Relaxed structures: P4/mmm MnAl(001) on Fm-3m HfN(100)

5 cells of MnAl(001) on 4 of HfN(100), with [2-10] along [011]; the film is strained by +2.3% and +2.3% in the plane and −2.5% along its normal. The learned potential PET-MAD placed the film on the substrate, for up to three pairs of terminations. DFT then relaxed up to 6 Å on each side of the interface, with the rest of the substrate held and the rest of the film rigid, and the same atoms of each slab alone.

The interface (20 Al, 24 Hf, 20 Mn and 24 N atoms), relaxed in r2SCAN+rVV10:
88
Lattice="6.3839 0 0 0 6.3839 0 0 0 40.32" pbc="T T F"
N 0.007 0 7.293
N 3.199 0 7.293
N 0.007 3.192 7.293
N 3.199 3.192 7.293
Hf 1.601 1.596 7.494
Hf 4.793 1.596 7.494
Hf 1.601 4.788 7.494
Hf 4.793 4.788 7.494
N 1.6 1.595 9.632
N 4.792 1.595 9.632
N 1.6 4.787 9.632
N 4.792 4.787 9.632
Hf 0.002 3.191 9.654
Hf 3.194 3.191 9.654
Hf 0.002 6.383 9.654
Hf 3.194 6.383 9.654
N 0 0 11.905
N 3.192 0 11.905
Hf 1.596 1.596 11.905
Hf 4.788 1.596 11.905
N 0 3.192 11.905
N 3.192 3.192 11.905
Hf 1.596 4.788 11.905
Hf 4.788 4.788 11.905
N 1.596 1.596 14.146
N 4.787 1.596 14.125
N 1.595 4.788 14.125
N 4.786 4.79 14.114
Hf 0.007 0.002 14.187
Hf 3.19 0.007 14.187
Hf 0.001 3.185 14.187
Hf 3.184 3.191 14.185
Hf 1.594 1.601 16.436
Hf 4.785 1.594 16.403
Hf 1.598 4.792 16.403
Hf 4.789 4.786 16.401
N 0.003 0.002 16.508
N 3.191 0.005 16.508
N 0.001 3.189 16.506
N 3.187 3.193 16.507
N 4.784 1.595 18.604
N 1.599 4.793 18.603
N 4.796 4.782 18.566
N 1.591 1.608 18.701
Hf 3.25 0.045 18.784
Hf 6.312 3.146 18.77
Hf 3.148 3.262 18.785
Hf 0.045 6.321 18.78
Mn 1.515 1.649 20.973
Mn 5.198 0.431 21.38
Mn 0.147 4.269 21.449
Mn 2.694 5.409 21.419
Mn 4.043 2.959 21.503
Al 0.807 6.175 23.144
Al 3.313 1.028 23.152
Al 5.949 2.291 23.156
Al 2.065 3.543 23.163
Al 4.624 4.878 23.195
Mn 5.275 0.403 24.882
Mn 1.434 1.663 24.927
Mn 3.982 2.933 24.876
Mn 0.17 4.217 24.875
Mn 2.701 5.51 24.884
Al 3.351 1.03 26.586
Al 5.904 2.307 26.586
Al 2.074 3.583 26.586
Al 4.628 4.86 26.586
Al 0.797 6.137 26.586
Mn 5.266 0.391 28.301
Mn 1.435 1.668 28.301
Mn 3.989 2.945 28.301
Mn 0.159 4.222 28.301
Mn 2.712 5.499 28.301
Al 3.351 1.03 30.017
Al 5.904 2.307 30.017
Al 2.074 3.583 30.017
Al 4.628 4.86 30.017
Al 0.797 6.137 30.017
Mn 5.266 0.391 31.732
Mn 1.435 1.668 31.732
Mn 3.989 2.945 31.732
Mn 0.159 4.222 31.732
Mn 2.712 5.499 31.732
Al 3.351 1.03 33.447
Al 5.904 2.307 33.447
Al 2.074 3.583 33.447
Al 4.628 4.86 33.447
Al 0.797 6.137 33.447

The strained slab of P4/mmm MnAl(001) alone (20 Al and 20 Mn atoms), relaxed in r2SCAN+rVV10:
40
Lattice="6.3839 0 0 0 6.3839 0 0 0 25.6" pbc="T T F"
Mn 5.423 0.318 6.796
Mn 1.592 1.595 6.796
Mn 4.146 2.871 6.796
Mn 0.316 4.148 6.796
Mn 2.869 5.425 6.796
Al 3.507 0.956 8.512
Al 6.061 2.233 8.512
Al 2.231 3.51 8.512
Al 4.784 4.787 8.512
Al 0.954 6.063 8.512
Mn 5.423 0.318 10.227
Mn 1.592 1.595 10.227
Mn 4.146 2.871 10.227
Mn 0.316 4.148 10.227
Mn 2.869 5.425 10.227
Al 3.507 0.956 11.942
Al 6.061 2.233 11.942
Al 2.231 3.51 11.942
Al 4.784 4.787 11.942
Al 0.954 6.063 11.942
Mn 5.423 0.318 13.658
Mn 1.592 1.595 13.658
Mn 4.146 2.871 13.658
Mn 0.316 4.148 13.658
Mn 2.869 5.425 13.658
Al 3.507 0.956 15.373
Al 6.061 2.233 15.373
Al 2.231 3.51 15.373
Al 4.784 4.787 15.373
Al 0.954 6.063 15.373
Mn 5.423 0.318 17.088
Mn 1.592 1.595 17.088
Mn 4.146 2.871 17.088
Mn 0.316 4.148 17.088
Mn 2.869 5.425 17.088
Al 3.507 0.956 18.804
Al 6.061 2.233 18.804
Al 2.231 3.51 18.804
Al 4.784 4.787 18.804
Al 0.954 6.063 18.804

The interface (20 Al, 24 Hf, 20 Mn and 24 N atoms), relaxed in r2SCAN+rVV10:
88
Lattice="6.3839 0 0 0 6.3839 0 0 0 40.32" pbc="T T F"
N 0.007 0 7.036
N 3.199 0 7.036
N 0.007 3.192 7.036
N 3.199 3.192 7.036
Hf 1.601 1.596 7.237
Hf 4.793 1.596 7.237
Hf 1.601 4.788 7.237
Hf 4.793 4.788 7.237
N 1.6 1.595 9.376
N 4.792 1.595 9.376
Hf 0.002 3.191 9.397
Hf 3.194 3.191 9.397
N 1.6 4.787 9.376
N 4.792 4.787 9.376
Hf 0.002 6.383 9.397
Hf 3.194 6.383 9.397
N 0 0 11.649
N 3.192 0 11.649
Hf 1.596 1.596 11.649
Hf 4.788 1.596 11.649
N 0 3.192 11.649
N 3.192 3.192 11.649
Hf 1.596 4.788 11.649
Hf 4.788 4.788 11.649
Hf 0.008 0.005 13.933
Hf 3.186 0.008 13.933
N 1.595 1.596 13.879
N 4.787 1.596 13.868
Hf 0.005 3.183 13.934
Hf 3.183 3.186 13.933
N 1.595 4.788 13.868
N 4.787 4.788 13.863
Hf 4.787 4.788 16.148
Hf 1.595 1.596 16.166
Hf 4.787 1.596 16.156
Hf 1.595 4.788 16.156
N 6.382 0 16.259
N 0 3.193 16.259
N 3.192 3.191 16.259
N 3.19 6.383 16.259
N 4.787 1.596 18.318
N 1.595 4.788 18.318
N 4.787 4.788 18.303
Hf 3.246 0.014 18.531
N 1.595 1.596 18.476
Hf 3.177 3.247 18.53
Hf 6.328 3.177 18.53
Hf 0.013 6.328 18.531
Al 1.593 1.593 21.006
Al 5.394 0.275 21.243
Al 4.178 2.911 21.243
Al 0.275 4.177 21.243
Al 2.912 5.392 21.242
Mn 3.498 0.977 22.902
Mn 6.073 2.208 22.903
Mn 2.208 3.498 22.902
Mn 0.979 6.071 22.903
Mn 4.785 4.785 22.997
Al 5.429 0.319 24.667
Al 1.593 1.593 24.675
Al 4.142 2.866 24.667
Al 0.32 4.141 24.667
Al 2.867 5.428 24.668
Mn 3.509 0.954 26.393
Mn 6.062 2.231 26.393
Mn 2.232 3.508 26.393
Mn 4.785 4.785 26.393
Mn 0.955 6.061 26.393
Al 5.424 0.316 28.109
Al 1.593 1.593 28.109
Al 4.147 2.869 28.109
Al 0.317 4.146 28.109
Al 2.87 5.423 28.109
Mn 3.509 0.954 29.824
Mn 6.062 2.231 29.824
Mn 2.232 3.508 29.824
Mn 4.785 4.785 29.824
Mn 0.955 6.061 29.824
Al 5.424 0.316 31.539
Al 1.593 1.593 31.539
Al 4.147 2.869 31.539
Al 0.317 4.146 31.539
Al 2.87 5.423 31.539
Mn 3.509 0.954 33.255
Mn 6.062 2.231 33.255
Mn 2.232 3.508 33.255
Mn 4.785 4.785 33.255
Mn 0.955 6.061 33.255

The strained slab of P4/mmm MnAl(001) alone (20 Al and 20 Mn atoms), relaxed in r2SCAN+rVV10:
40
Lattice="6.3839 0 0 0 6.3839 0 0 0 25.6" pbc="T T F"
Al 5.423 0.312 6.837
Al 1.592 1.589 6.837
Al 4.146 2.865 6.837
Al 0.316 4.142 6.837
Al 2.869 5.419 6.837
Mn 3.507 0.95 8.489
Mn 6.061 2.227 8.489
Mn 2.231 3.504 8.489
Mn 4.784 4.78 8.489
Mn 0.954 6.057 8.489
Al 5.423 0.312 10.216
Al 1.592 1.589 10.216
Al 4.146 2.865 10.216
Al 0.316 4.142 10.216
Al 2.869 5.419 10.216
Mn 3.507 0.95 11.942
Mn 6.061 2.227 11.942
Mn 2.231 3.504 11.942
Mn 4.784 4.78 11.942
Mn 0.954 6.057 11.942
Al 5.423 0.312 13.658
Al 1.592 1.589 13.658
Al 4.146 2.865 13.658
Al 0.316 4.142 13.658
Al 2.869 5.419 13.658
Mn 3.507 0.95 15.373
Mn 6.061 2.227 15.373
Mn 2.231 3.504 15.373
Mn 4.784 4.78 15.373
Mn 0.954 6.057 15.373
Al 5.423 0.312 17.088
Al 1.592 1.589 17.088
Al 4.146 2.865 17.088
Al 0.316 4.142 17.088
Al 2.869 5.419 17.088
Mn 3.507 0.95 18.804
Mn 6.061 2.227 18.804
Mn 2.231 3.504 18.804
Mn 4.784 4.78 18.804
Mn 0.954 6.057 18.804
